Relaxed structures from a DFT study of the fcc Ir(111) / 6.9 N atoms per nm² / fcc Ir(111) junction

They can include metastable forms and reference structures, such as a clean host or a free molecule. Learned potentials proposed many of the starting structures, and made any amorphous part.

The stack (90 Ir and 4 N atoms), relaxed in r2SCAN under constraints:
94
Lattice="8.1564 0 0 -4.0782 7.0637 0 0 0 34" pbc="T T F"
Ir 0 1.57 6.5
Ir 2.719 1.57 6.5
Ir 5.438 1.57 6.5
Ir -1.359 3.924 6.5
Ir 1.359 3.924 6.5
Ir 4.078 3.924 6.5
Ir -2.719 6.279 6.5
Ir 0 6.279 6.5
Ir 2.719 6.279 6.5
Ir 1.359 0.785 8.72
Ir 4.078 0.785 8.72
Ir 6.797 0.785 8.72
Ir 0 3.139 8.72
Ir 2.719 3.139 8.72
Ir 5.438 3.139 8.72
Ir -1.359 5.494 8.72
Ir 1.359 5.494 8.72
Ir 4.078 5.494 8.72
Ir 2.722 0.009 10.934
Ir 5.431 0.003 10.931
Ir 4.07 2.346 10.935
Ir -1.354 2.354 10.933
Ir 1.363 2.351 10.892
Ir 0.001 4.703 10.933
Ir 2.72 4.705 10.885
Ir 5.433 4.71 10.94
Ir -4.075 7.063 10.885
Ir 0.019 1.56 13.105
Ir 5.435 1.569 13.15
Ir 1.376 3.908 13.105
Ir 4.072 3.903 13.143
Ir -2.706 6.292 13.144
Ir 2.721 6.276 13.085
Ir 2.717 1.569 13.198
Ir -1.365 3.926 13.168
Ir -0.004 6.276 13.15
Ir 4.059 5.502 15.236
Ir 6.875 0.767 15.341
Ir 1.412 5.43 15.344
Ir 0.078 3.091 15.355
Ir 1.358 0.789 15.498
Ir 3.94 0.861 15.513
Ir 2.71 3.132 15.502
Ir 5.3 3.213 15.47
Ir -1.495 5.571 15.471
N 5.423 0.006 16.422
N 6.748 2.39 16.434
N -0.058 4.728 16.435
N 3.987 5.546 17.171
Ir 2.662 0.054 17.961
Ir 1.311 2.381 18.036
Ir 4.005 2.374 17.961
Ir -0.053 0.17 18.108
Ir -2.7 4.698 18.122
Ir 2.542 4.668 18.106
Ir 5.365 0.041 18.333
Ir 6.729 2.394 18.346
Ir -0.068 4.745 18.346
Ir 2.658 1.606 20.315
Ir -0.041 1.608 20.407
Ir 5.338 1.619 20.44
Ir 1.307 3.942 20.409
Ir 4.012 3.956 20.358
Ir -2.777 6.322 20.358
Ir -0.092 6.339 20.441
Ir 2.673 6.306 20.391
Ir -1.437 3.968 20.461
Ir 1.299 0.823 22.61
Ir 3.998 0.83 22.638
Ir 6.736 0.825 22.611
Ir 2.655 3.172 22.61
Ir 5.359 3.184 22.635
Ir -1.44 5.538 22.636
Ir 1.295 5.525 22.612
Ir 4.015 5.53 22.607
Ir -0.063 3.177 22.66
Ir 2.649 0.038 24.823
Ir 5.368 0.038 24.823
Ir 8.087 0.038 24.823
Ir 1.29 2.393 24.823
Ir 4.009 2.393 24.823
Ir 6.728 2.393 24.823
Ir -0.069 4.747 24.823
Ir 2.649 4.747 24.823
Ir 5.368 4.747 24.823
Ir -0.069 1.608 27.043
Ir 2.649 1.608 27.043
Ir 5.368 1.608 27.043
Ir -1.429 3.962 27.043
Ir 1.29 3.962 27.043
Ir 4.009 3.962 27.043
Ir -2.788 6.317 27.043
Ir -0.069 6.317 27.043
Ir 2.649 6.317 27.043

The stack (90 Ir and 4 N atoms), relaxed in r2SCAN under constraints:
94
Lattice="8.1564 0 0 -4.0782 7.0637 0 0 0 34" pbc="T T F"
Ir 0 1.57 6.5
Ir 2.719 1.57 6.5
Ir 5.438 1.57 6.5
Ir -1.359 3.924 6.5
Ir 1.359 3.924 6.5
Ir 4.078 3.924 6.5
Ir -2.719 6.279 6.5
Ir 0 6.279 6.5
Ir 2.719 6.279 6.5
Ir 1.359 0.785 8.72
Ir 4.078 0.785 8.72
Ir 6.797 0.785 8.72
Ir 0 3.139 8.72
Ir 2.719 3.139 8.72
Ir 5.438 3.139 8.72
Ir -1.359 5.494 8.72
Ir 1.359 5.494 8.72
Ir 4.078 5.494 8.72
Ir 1.361 2.36 10.927
Ir 4.084 2.352 10.927
Ir 6.785 2.357 10.919
Ir 0.004 4.717 10.891
Ir 2.721 4.72 10.931
Ir 5.43 4.704 10.918
Ir 4.072 7.05 10.92
Ir -1.351 7.062 10.935
Ir 1.356 7.056 10.9
Ir -0.019 1.547 13.107
Ir 2.739 1.58 13.15
Ir 5.441 1.551 13.135
Ir -1.365 3.937 13.099
Ir 1.372 3.943 13.134
Ir 4.08 3.925 13.15
Ir -2.718 6.256 13.138
Ir 0.013 6.273 13.156
Ir 2.711 6.279 13.188
Ir 1.347 0.799 15.217
Ir 0 3.127 15.202
Ir 5.512 3.076 15.367
Ir -1.267 5.549 15.437
Ir 4.088 0.695 15.452
Ir 6.813 0.783 15.483
Ir 2.585 3.23 15.463
Ir 1.333 5.521 15.511
Ir 3.939 5.571 15.497
N 4.013 2.376 16.423
N -2.731 4.738 16.415
N 1.347 0.796 17.134
N -0.066 3.156 17.121
Ir 5.412 0.007 17.949
Ir 2.728 4.748 18
Ir 3.933 7.019 18.024
Ir 6.659 2.3 18.069
Ir 0.009 4.841 18.072
Ir -1.26 7.047 18.089
Ir 1.432 2.458 18.173
Ir 4.08 2.403 18.34
Ir -2.732 4.735 18.328
Ir 2.703 6.314 20.334
Ir 0.004 1.617 20.375
Ir 2.713 1.588 20.442
Ir 5.462 1.582 20.419
Ir -1.322 3.947 20.396
Ir 1.363 4 20.401
Ir 4.041 4 20.449
Ir 0.015 6.336 20.376
Ir -2.715 6.359 20.403
Ir -0.003 0.048 22.607
Ir 2.72 0.039 22.636
Ir 5.445 0.046 22.636
Ir -1.357 2.403 22.62
Ir 1.358 2.407 22.622
Ir 4.081 2.406 22.643
Ir -2.714 4.759 22.631
Ir -0.002 4.761 22.628
Ir 2.716 4.763 22.641
Ir 1.36 0.832 24.818
Ir 4.078 0.832 24.818
Ir 6.797 0.832 24.818
Ir 0 3.187 24.818
Ir 2.719 3.187 24.818
Ir 5.438 3.187 24.818
Ir -1.359 5.542 24.818
Ir 1.36 5.542 24.818
Ir 4.078 5.542 24.818
Ir 0 1.617 27.038
Ir 2.719 1.617 27.038
Ir 5.438 1.617 27.038
Ir -1.359 3.972 27.038
Ir 1.36 3.972 27.038
Ir 4.078 3.972 27.038
Ir -2.719 6.326 27.038
Ir 0 6.326 27.038
Ir 2.719 6.326 27.038

The stack (90 Ir and 4 N atoms), relaxed in r2SCAN under constraints:
94
Lattice="8.1564 0 0 -4.0782 7.0637 0 0 0 34" pbc="T T F"
Ir 0 1.57 6.5
Ir 2.719 1.57 6.5
Ir 5.438 1.57 6.5
Ir -1.359 3.924 6.5
Ir 1.359 3.924 6.5
Ir 4.078 3.924 6.5
Ir -2.719 6.279 6.5
Ir 0 6.279 6.5
Ir 2.719 6.279 6.5
Ir 1.359 0.785 8.72
Ir 4.078 0.785 8.72
Ir 6.797 0.785 8.72
Ir 0 3.139 8.72
Ir 2.719 3.139 8.72
Ir 5.438 3.139 8.72
Ir -1.359 5.494 8.72
Ir 1.359 5.494 8.72
Ir 4.078 5.494 8.72
Ir -1.353 2.362 10.888
Ir 1.364 2.36 10.93
Ir 4.073 2.358 10.923
Ir -2.71 4.711 10.945
Ir -0.008 4.701 10.89
Ir 2.717 4.703 10.933
Ir -4.074 7.062 10.937
Ir -1.36 7.055 10.895
Ir 1.358 7.063 10.931
Ir 0.003 1.584 13.145
Ir 2.714 1.557 13.098
Ir 5.441 1.584 13.098
Ir 1.341 3.927 13.139
Ir -0.008 6.259 13.106
Ir -1.351 3.915 13.16
Ir 4.073 3.925 13.163
Ir -2.718 6.283 13.175
Ir 2.72 6.256 13.154
Ir 6.78 0.798 15.24
Ir 4.123 0.766 15.285
Ir 2.604 3.094 15.391
Ir -1.326 5.396 15.442
Ir 1.28 5.557 15.449
Ir 1.22 0.863 15.466
Ir -0.041 3.136 15.537
Ir 5.527 3.2 15.47
Ir 4.205 5.562 15.478
N 2.698 0.028 16.402
N 4.089 2.349 16.44
N 2.741 4.751 16.42
N 6.747 0.763 17.171
Ir 1.354 2.361 18.003
Ir -0.009 4.695 18.014
Ir -1.368 2.484 18.07
Ir 5.424 4.7 18.05
Ir -3.988 6.995 18.094
Ir 1.239 6.968 18.136
Ir 4.05 2.344 18.344
Ir 2.712 4.68 18.33
Ir -1.371 7.059 18.321
Ir 5.441 1.544 20.406
Ir -0.019 1.559 20.356
Ir 2.668 1.569 20.427
Ir -1.378 3.926 20.351
Ir 1.309 3.893 20.381
Ir 4.08 3.923 20.443
Ir -2.743 6.249 20.414
Ir -0.016 6.245 20.413
Ir 2.704 6.283 20.421
Ir 1.33 0.763 22.622
Ir 4.054 0.765 22.614
Ir 6.786 0.781 22.623
Ir -0.035 3.126 22.614
Ir 2.695 3.134 22.625
Ir 5.433 3.124 22.622
Ir 1.339 5.475 22.62
Ir 4.05 5.488 22.637
Ir -1.381 5.477 22.651
Ir 1.337 2.341 24.825
Ir 4.056 2.341 24.825
Ir 6.774 2.341 24.825
Ir -0.023 4.695 24.825
Ir 2.696 4.695 24.825
Ir 5.415 4.695 24.825
Ir -1.382 7.05 24.825
Ir 1.337 7.05 24.825
Ir 4.056 7.05 24.825
Ir -0.023 1.556 27.044
Ir 2.696 1.556 27.044
Ir 5.415 1.556 27.044
Ir -1.382 3.91 27.044
Ir 1.337 3.91 27.044
Ir 4.056 3.91 27.044
Ir -2.741 6.265 27.044
Ir -0.023 6.265 27.044
Ir 2.696 6.265 27.044

The stack (88 Ir and 4 N atoms), relaxed in r2SCAN under constraints:
92
Lattice="8.1564 0 0 -4.0782 7.0637 0 0 0 34" pbc="T T F"
Ir 0 1.57 6.5
Ir 2.719 1.57 6.5
Ir 5.438 1.57 6.5
Ir -1.359 3.924 6.5
Ir 1.359 3.924 6.5
Ir 4.078 3.924 6.5
Ir -2.719 6.279 6.5
Ir 0 6.279 6.5
Ir 2.719 6.279 6.5
Ir 1.359 0.785 8.72
Ir 4.078 0.785 8.72
Ir 6.797 0.785 8.72
Ir 0 3.139 8.72
Ir 2.719 3.139 8.72
Ir 5.438 3.139 8.72
Ir -1.359 5.494 8.72
Ir 1.359 5.494 8.72
Ir 4.078 5.494 8.72
Ir 2.715 0.008 10.923
Ir 5.439 0.009 10.92
Ir 8.155 0 10.905
Ir 6.788 2.348 10.92
Ir 1.359 2.353 10.928
Ir 4.08 2.353 10.89
Ir -0.005 4.711 10.919
Ir 2.718 4.709 10.929
Ir 5.428 4.707 10.923
Ir -0.008 1.555 13.145
Ir 2.725 1.571 13.128
Ir -1.372 3.902 13.149
Ir 1.359 3.92 13.148
Ir 4.078 3.913 13.129
Ir -2.716 6.274 13.108
Ir 0.01 6.299 13.148
Ir 2.725 6.287 13.145
Ir 5.422 1.576 13.166
Ir 0.027 3.141 15.338
Ir -1.327 5.473 15.279
Ir 1.368 5.466 15.339
Ir 1.476 0.843 15.359
Ir 6.649 0.866 15.416
Ir 2.741 3.126 15.376
Ir 4.083 5.362 15.359
Ir 4.055 0.784 15.532
Ir 5.424 3.158 15.529
N 8.146 0.005 16.278
N -1.646 5.657 17.111
N 0.112 3.13 17.247
N 1.421 5.397 17.248
Ir 3.991 2.404 17.765
Ir 5.32 0.073 17.947
Ir 2.568 0.256 17.919
Ir 6.674 2.414 17.947
Ir 5.137 4.71 17.918
Ir 1.758 3.69 17.971
Ir 8.014 0.078 18.167
Ir 2.491 1.737 20.123
Ir 5.234 1.687 20.099
Ir 3.82 4.034 20.124
Ir -0.209 1.7 20.207
Ir -1.556 4.027 20.184
Ir -2.871 6.364 20.161
Ir -0.19 6.395 20.184
Ir 2.499 6.39 20.207
Ir 1.122 4.06 20.323
Ir 1.176 0.901 22.388
Ir 3.875 0.918 22.403
Ir 6.589 0.901 22.411
Ir 5.217 3.246 22.403
Ir -0.22 3.251 22.429
Ir 2.505 3.261 22.435
Ir -1.554 5.603 22.395
Ir 1.15 5.624 22.429
Ir 3.885 5.594 22.388
Ir 2.511 0.116 24.606
Ir 5.23 0.116 24.606
Ir 7.949 0.116 24.606
Ir 1.151 2.471 24.606
Ir 3.87 2.471 24.606
Ir 6.589 2.471 24.606
Ir -0.208 4.826 24.606
Ir 2.511 4.826 24.606
Ir 5.23 4.826 24.606
Ir -0.208 1.686 26.826
Ir 2.511 1.686 26.826
Ir 5.23 1.686 26.826
Ir -1.567 4.041 26.826
Ir 1.151 4.041 26.826
Ir 3.87 4.041 26.826
Ir -2.927 6.395 26.826
Ir -0.208 6.395 26.826
Ir 2.511 6.395 26.826

The stack (86 Ir and 4 N atoms), relaxed in r2SCAN under constraints:
90
Lattice="8.1564 0 0 -4.0782 7.0637 0 0 0 34" pbc="T T F"
Ir 0 1.57 6.5
Ir 2.719 1.57 6.5
Ir 5.438 1.57 6.5
Ir -1.359 3.924 6.5
Ir 1.359 3.924 6.5
Ir 4.078 3.924 6.5
Ir -2.719 6.279 6.5
Ir 0 6.279 6.5
Ir 2.719 6.279 6.5
Ir 1.359 0.785 8.72
Ir 4.078 0.785 8.72
Ir 6.797 0.785 8.72
Ir 0 3.139 8.72
Ir 2.719 3.139 8.72
Ir 5.438 3.139 8.72
Ir -1.359 5.494 8.72
Ir 1.359 5.494 8.72
Ir 4.078 5.494 8.72
Ir 2.708 0 10.901
Ir 5.445 0.001 10.901
Ir 1.362 2.353 10.926
Ir 4.078 2.353 10.92
Ir 6.792 2.351 10.926
Ir 0 4.714 10.935
Ir 2.72 4.705 10.922
Ir 5.434 4.707 10.922
Ir 4.078 7.06 10.917
Ir -0.001 1.548 13.139
Ir -1.371 3.936 13.13
Ir 1.37 3.937 13.13
Ir -0.002 6.312 13.136
Ir 2.734 1.585 13.154
Ir 5.42 1.584 13.152
Ir 4.077 3.957 13.188
Ir -2.734 6.255 13.157
Ir 2.73 6.256 13.155
Ir 1.327 0.766 15.268
Ir 6.825 0.766 15.268
Ir -1.329 5.517 15.342
Ir 1.327 5.519 15.34
Ir 4.077 0.753 15.362
Ir -0.003 3.069 15.358
Ir 2.736 3.139 15.407
Ir 5.415 3.141 15.405
N -2.767 4.814 16.514
N 2.764 4.814 16.513
Ir 4.076 6.153 17.149
Ir 2.655 1.478 17.523
Ir 5.498 1.48 17.522
Ir -1.345 3.845 17.577
Ir 1.341 3.846 17.577
Ir 0 6.243 17.601
N 1.268 0.316 17.965
N 6.883 0.314 17.967
Ir 2.732 3.107 19.725
Ir 5.422 3.106 19.727
Ir 1.325 0.687 19.81
Ir 4.075 0.691 19.768
Ir 6.825 0.689 19.81
Ir -0.002 3.065 19.756
Ir -1.346 5.389 19.766
Ir 1.341 5.389 19.766
Ir 4.076 5.395 19.805
Ir 1.366 2.294 22.003
Ir 4.076 2.292 21.985
Ir 6.787 2.294 22.003
Ir -0.003 4.64 22.023
Ir 2.713 4.637 21.99
Ir 5.438 4.638 21.99
Ir -1.359 7.007 22.002
Ir 1.355 7.008 22.003
Ir 4.075 7.008 22.011
Ir -0.003 1.511 24.2
Ir 2.716 1.511 24.2
Ir 5.434 1.511 24.2
Ir -1.363 3.865 24.2
Ir 1.356 3.865 24.2
Ir 4.075 3.865 24.2
Ir -2.722 6.22 24.2
Ir -0.003 6.22 24.2
Ir 2.716 6.22 24.2
Ir 1.356 0.726 26.42
Ir 4.075 0.726 26.42
Ir 6.794 0.726 26.42
Ir -0.003 3.08 26.42
Ir 2.716 3.08 26.42
Ir 5.434 3.08 26.42
Ir -1.363 5.435 26.42
Ir 1.356 5.435 26.42
Ir 4.075 5.435 26.42

One of the parted halves (45 Ir and 2 N atoms), relaxed in r2SCAN with the first 18 atoms held:
47
Lattice="8.1564 0 0 -4.0782 7.0637 0 0 0 34" pbc="T T F"
Ir 0 1.57 6.5
Ir 2.719 1.57 6.5
Ir 5.438 1.57 6.5
Ir -1.359 3.924 6.5
Ir 1.359 3.924 6.5
Ir 4.078 3.924 6.5
Ir -2.719 6.279 6.5
Ir 0 6.279 6.5
Ir 2.719 6.279 6.5
Ir 1.359 0.785 8.72
Ir 4.078 0.785 8.72
Ir 6.797 0.785 8.72
Ir 0 3.139 8.72
Ir 2.719 3.139 8.72
Ir 5.438 3.139 8.72
Ir -1.359 5.494 8.72
Ir 1.359 5.494 8.72
Ir 4.078 5.494 8.72
Ir 4.077 2.349 10.924
Ir 1.361 2.355 10.925
Ir 6.793 2.355 10.924
Ir -2.715 4.711 10.926
Ir -0.001 4.713 10.931
Ir 2.713 4.711 10.924
Ir -1.356 7.061 10.931
Ir 1.353 7.06 10.933
Ir 4.077 7.06 10.925
Ir -0.001 1.569 13.077
Ir 4.076 3.923 13.069
Ir -0.003 6.277 13.108
Ir 2.709 1.584 13.16
Ir 5.445 1.582 13.16
Ir -1.37 3.914 13.159
Ir 1.366 3.909 13.16
Ir -2.733 6.275 13.159
Ir 2.733 6.279 13.16
Ir 4.075 0.736 15.317
Ir -1.318 5.518 15.318
Ir 1.315 5.516 15.317
Ir 1.4 0.757 15.392
Ir 6.746 0.755 15.391
Ir 2.696 3.126 15.379
Ir 5.453 3.128 15.38
Ir -0.004 3.189 15.392
Ir 4.076 5.514 15.38
N -0.006 1.566 16.48
N 4.074 3.923 16.484

One of the parted halves (45 Ir and 1 N atoms), relaxed in r2SCAN with the first 18 atoms held:
46
Lattice="8.1564 0 0 -4.0782 7.0637 0 0 0 34" pbc="T T F"
Ir 0 1.57 6.5
Ir 2.719 1.57 6.5
Ir 5.438 1.57 6.5
Ir -1.359 3.924 6.5
Ir 1.359 3.924 6.5
Ir 4.078 3.924 6.5
Ir -2.719 6.279 6.5
Ir 0 6.279 6.5
Ir 2.719 6.279 6.5
Ir 1.359 0.785 8.72
Ir 4.078 0.785 8.72
Ir 6.797 0.785 8.72
Ir 0 3.139 8.72
Ir 2.719 3.139 8.72
Ir 5.438 3.139 8.72
Ir -1.359 5.494 8.72
Ir 1.359 5.494 8.72
Ir 4.078 5.494 8.72
Ir 2.711 0.002 10.925
Ir 5.444 0.003 10.925
Ir 1.358 2.353 10.933
Ir 4.077 2.358 10.926
Ir 6.796 2.354 10.932
Ir -0.002 4.701 10.925
Ir 2.722 4.705 10.926
Ir 5.434 4.706 10.927
Ir 4.077 7.063 10.932
Ir -0.003 1.567 13.117
Ir 4.076 3.922 13.135
Ir 0 6.278 13.087
Ir 2.727 1.557 13.152
Ir 5.428 1.555 13.153
Ir -1.356 3.937 13.155
Ir 1.353 3.937 13.152
Ir -2.704 6.274 13.154
Ir 2.702 6.276 13.153
Ir 1.314 0.806 15.304
Ir 6.834 0.804 15.305
Ir -0.004 3.087 15.305
Ir 2.714 3.134 15.328
Ir 5.434 3.136 15.329
Ir 4.074 5.491 15.329
Ir 4.075 0.844 15.386
Ir -1.42 5.458 15.386
Ir 1.41 5.458 15.386
N -0.005 6.274 16.44

One of the parted halves (44 Ir and 3 N atoms), relaxed in r2SCAN with the first 18 atoms held:
47
Lattice="8.1564 0 0 -4.0782 7.0637 0 0 0 34" pbc="T T F"
Ir 1.356 2.353 24.675
Ir 4.075 2.353 24.675
Ir 6.794 2.353 24.675
Ir -0.003 4.707 24.675
Ir 2.715 4.707 24.675
Ir 5.434 4.707 24.675
Ir -1.363 7.062 24.675
Ir 1.356 7.062 24.675
Ir 4.075 7.062 24.675
Ir -0.003 1.568 26.895
Ir 2.715 1.568 26.895
Ir 5.434 1.568 26.895
Ir -1.363 3.922 26.895
Ir 1.356 3.922 26.895
Ir 4.075 3.922 26.895
Ir -2.722 6.277 26.895
Ir -0.003 6.277 26.895
Ir 2.715 6.277 26.895
N 0.003 1.75 16.949
N 1.692 5.686 16.86
N -2.561 6.19 16.949
Ir 0.008 0.004 18.004
Ir 2.672 4.634 17.985
Ir 1.271 7.061 17.986
Ir 2.758 0.011 18.068
Ir 4.067 2.348 18.095
Ir 1.388 2.382 18.068
Ir 6.72 2.357 18.052
Ir 5.402 4.64 18.052
Ir -1.34 3.935 20.214
Ir 1.337 3.935 20.245
Ir -0.001 6.254 20.245
Ir -0.008 1.583 20.295
Ir 2.706 1.562 20.267
Ir 5.44 1.565 20.268
Ir 4.075 3.928 20.268
Ir -2.711 6.265 20.295
Ir 2.723 6.281 20.257
Ir 1.365 0.788 22.474
Ir 4.08 0.793 22.476
Ir 6.783 0.78 22.462
Ir 0.001 3.148 22.462
Ir 2.727 3.136 22.476
Ir 5.442 3.141 22.499
Ir -1.351 5.49 22.462
Ir 1.357 5.493 22.462
Ir 4.067 5.484 22.462

One of the parted halves (44 Ir and 2 N atoms), relaxed in r2SCAN with the first 18 atoms held:
46
Lattice="8.1564 0 0 -4.0782 7.0637 0 0 0 34" pbc="T T F"
Ir 0 1.57 6.5
Ir 2.719 1.57 6.5
Ir 5.438 1.57 6.5
Ir -1.359 3.924 6.5
Ir 1.359 3.924 6.5
Ir 4.078 3.924 6.5
Ir -2.719 6.279 6.5
Ir 0 6.279 6.5
Ir 2.719 6.279 6.5
Ir 1.359 0.785 8.72
Ir 4.078 0.785 8.72
Ir 6.797 0.785 8.72
Ir 0 3.139 8.72
Ir 2.719 3.139 8.72
Ir 5.438 3.139 8.72
Ir -1.359 5.494 8.72
Ir 1.359 5.494 8.72
Ir 4.078 5.494 8.72
Ir 0 0.01 10.901
Ir -1.359 2.361 10.925
Ir 1.353 2.358 10.933
Ir 4.069 2.359 10.921
Ir 0 4.706 10.933
Ir 2.72 4.716 10.923
Ir 5.429 4.717 10.921
Ir -1.367 7.056 10.932
Ir 1.367 7.052 10.929
Ir 2.707 1.565 13.145
Ir 5.464 1.571 13.092
Ir 4.093 3.919 13.12
Ir -2.721 6.257 13.115
Ir 0.01 6.276 13.12
Ir -0.02 1.593 13.176
Ir -1.333 3.904 13.165
Ir 1.321 3.92 13.153
Ir 2.709 6.275 13.159
Ir 1.378 0.748 15.272
Ir 6.837 0.725 15.339
Ir 2.718 3.114 15.254
Ir 5.413 3.189 15.334
Ir 4.095 5.499 15.31
Ir 4.019 0.804 15.354
Ir 1.421 5.348 15.423
Ir -1.413 5.488 15.417
N 5.491 1.6 16.392
N 0.007 5.083 16.521

One of the parted halves (45 Ir and 2 N atoms), relaxed in r2SCAN with the first 18 atoms held:
47
Lattice="8.1564 0 0 -4.0782 7.0637 0 0 0 34" pbc="T T F"
Ir 1.356 2.353 24.675
Ir 4.075 2.353 24.675
Ir 6.794 2.353 24.675
Ir -0.003 4.707 24.675
Ir 2.715 4.707 24.675
Ir 5.434 4.707 24.675
Ir -1.363 7.062 24.675
Ir 1.356 7.062 24.675
Ir 4.075 7.062 24.675
Ir -0.003 1.568 26.895
Ir 2.715 1.568 26.895
Ir 5.434 1.568 26.895
Ir -1.363 3.922 26.895
Ir 1.356 3.922 26.895
Ir 4.075 3.922 26.895
Ir -2.722 6.277 26.895
Ir -0.003 6.277 26.895
Ir 2.715 6.277 26.895
N 1.361 3.924 16.912
N -2.714 6.28 16.915
Ir 2.767 0.027 18.005
Ir 8.113 0.025 18.003
Ir 1.359 2.332 18.016
Ir -0.019 4.718 18.016
Ir 2.739 4.72 18.017
Ir 5.438 4.657 18.003
Ir 5.438 0.047 18.078
Ir 4.12 2.331 18.078
Ir 6.753 2.328 18.078
Ir 0.011 1.571 20.236
Ir 2.702 1.567 20.235
Ir -1.352 3.932 20.236
Ir 4.068 3.937 20.236
Ir -0.01 6.265 20.235
Ir 2.725 6.263 20.236
Ir 5.437 1.569 20.288
Ir 1.359 3.923 20.327
Ir -2.721 6.277 20.319
Ir 1.358 0.787 22.471
Ir 4.081 0.787 22.463
Ir 6.791 0.786 22.465
Ir -0.006 3.136 22.47
Ir 2.721 3.136 22.472
Ir 5.435 3.133 22.465
Ir -1.359 5.491 22.471
Ir 1.358 5.498 22.472
Ir 4.073 5.491 22.47

One of the parted halves (45 Ir and 2 N atoms), relaxed in r2SCAN with the first 18 atoms held:
47
Lattice="8.1564 0 0 -4.0782 7.0637 0 0 0 34" pbc="T T F"
Ir 0 1.57 6.5
Ir 2.719 1.57 6.5
Ir 5.438 1.57 6.5
Ir -1.359 3.924 6.5
Ir 1.359 3.924 6.5
Ir 4.078 3.924 6.5
Ir -2.719 6.279 6.5
Ir 0 6.279 6.5
Ir 2.719 6.279 6.5
Ir 1.359 0.785 8.72
Ir 4.078 0.785 8.72
Ir 6.797 0.785 8.72
Ir 0 3.139 8.72
Ir 2.719 3.139 8.72
Ir 5.438 3.139 8.72
Ir -1.359 5.494 8.72
Ir 1.359 5.494 8.72
Ir 4.078 5.494 8.72
Ir 2.721 0.002 10.926
Ir 5.436 0.003 10.931
Ir 8.15 0.001 10.924
Ir 1.357 2.35 10.925
Ir 4.08 2.351 10.931
Ir 6.789 2.35 10.933
Ir -0.005 4.709 10.924
Ir 2.72 4.71 10.925
Ir 5.436 4.703 10.924
Ir 5.434 1.567 13.107
Ir 1.358 3.923 13.077
Ir -2.722 6.277 13.069
Ir 0.013 1.569 13.16
Ir 2.703 1.565 13.159
Ir -1.353 3.935 13.161
Ir 4.068 3.937 13.16
Ir -0.012 6.267 13.159
Ir 2.725 6.263 13.16
Ir 4.118 0.807 15.318
Ir 6.751 0.804 15.317
Ir 5.433 3.088 15.317
Ir 1.356 0.802 15.379
Ir -0.053 3.108 15.391
Ir 2.759 3.109 15.392
Ir -1.345 5.481 15.38
Ir 1.355 5.541 15.391
Ir 4.054 5.479 15.379
N 1.351 3.917 16.479
N -2.724 6.275 16.486

One of the parted halves (44 Ir and 2 N atoms), relaxed in r2SCAN with the first 18 atoms held:
46
Lattice="8.1564 0 0 -4.0782 7.0637 0 0 0 34" pbc="T T F"
Ir 1.356 2.353 24.675
Ir 4.075 2.353 24.675
Ir 6.794 2.353 24.675
Ir -0.003 4.707 24.675
Ir 2.715 4.707 24.675
Ir 5.434 4.707 24.675
Ir -1.363 7.062 24.675
Ir 1.356 7.062 24.675
Ir 4.075 7.062 24.675
Ir -0.003 1.568 26.895
Ir 2.715 1.568 26.895
Ir 5.434 1.568 26.895
Ir -1.363 3.922 26.895
Ir 1.356 3.922 26.895
Ir 4.075 3.922 26.895
Ir -2.722 6.277 26.895
Ir -0.003 6.277 26.895
Ir 2.715 6.277 26.895
N 0 6.596 16.873
N 0.001 1.669 17.004
Ir -1.365 7.044 17.999
Ir 1.366 7.04 17.999
Ir 4.079 7.015 18.018
Ir 1.41 2.411 18.06
Ir 4.079 2.437 18.105
Ir 6.748 2.411 18.06
Ir 2.78 4.71 18.119
Ir 5.376 4.708 18.119
Ir 2.704 1.546 20.224
Ir 5.447 1.545 20.223
Ir -1.321 3.935 20.225
Ir 1.316 3.932 20.224
Ir -0.003 1.586 20.31
Ir 4.077 3.913 20.297
Ir -0.001 6.25 20.286
Ir -2.715 6.279 20.259
Ir 2.711 6.282 20.259
Ir 1.364 0.785 22.473
Ir 4.077 0.792 22.471
Ir 6.789 0.783 22.473
Ir -0.001 3.145 22.478
Ir 2.721 3.136 22.472
Ir 5.431 3.137 22.473
Ir -1.362 5.495 22.459
Ir 1.359 5.496 22.46
Ir 4.076 5.474 22.484

One of the parted halves (44 Ir and 2 N atoms), relaxed in r2SCAN with the first 18 atoms held:
46
Lattice="8.1564 0 0 -4.0782 7.0637 0 0 0 34" pbc="T T F"
Ir 0 1.57 6.5
Ir 2.719 1.57 6.5
Ir 5.438 1.57 6.5
Ir -1.359 3.924 6.5
Ir 1.359 3.924 6.5
Ir 4.078 3.924 6.5
Ir -2.719 6.279 6.5
Ir 0 6.279 6.5
Ir 2.719 6.279 6.5
Ir 1.359 0.785 8.72
Ir 4.078 0.785 8.72
Ir 6.797 0.785 8.72
Ir 0 3.139 8.72
Ir 2.719 3.139 8.72
Ir 5.438 3.139 8.72
Ir -1.359 5.494 8.72
Ir 1.359 5.494 8.72
Ir 4.078 5.494 8.72
Ir -0.002 0.011 10.903
Ir 2.714 0.001 10.937
Ir 5.438 0.001 10.938
Ir 1.363 2.355 10.936
Ir 4.077 2.36 10.892
Ir 6.79 2.355 10.937
Ir -0.002 4.707 10.921
Ir 2.723 4.713 10.922
Ir 5.43 4.713 10.921
Ir -0.002 1.589 13.134
Ir 2.685 1.56 13.131
Ir 5.465 1.563 13.134
Ir 4.075 3.956 13.107
Ir -2.723 6.276 13.126
Ir -0.002 6.256 13.129
Ir 2.718 6.276 13.125
Ir -1.328 3.922 13.168
Ir 1.322 3.922 13.165
Ir 4.072 0.856 15.276
Ir 2.781 3.107 15.263
Ir 5.366 3.104 15.263
Ir 1.436 0.799 15.372
Ir 6.708 0.8 15.371
Ir -1.368 5.389 15.421
Ir 1.359 5.38 15.422
Ir 4.077 5.397 15.389
N -0.007 0.053 16.372
N -0.006 5.071 16.584
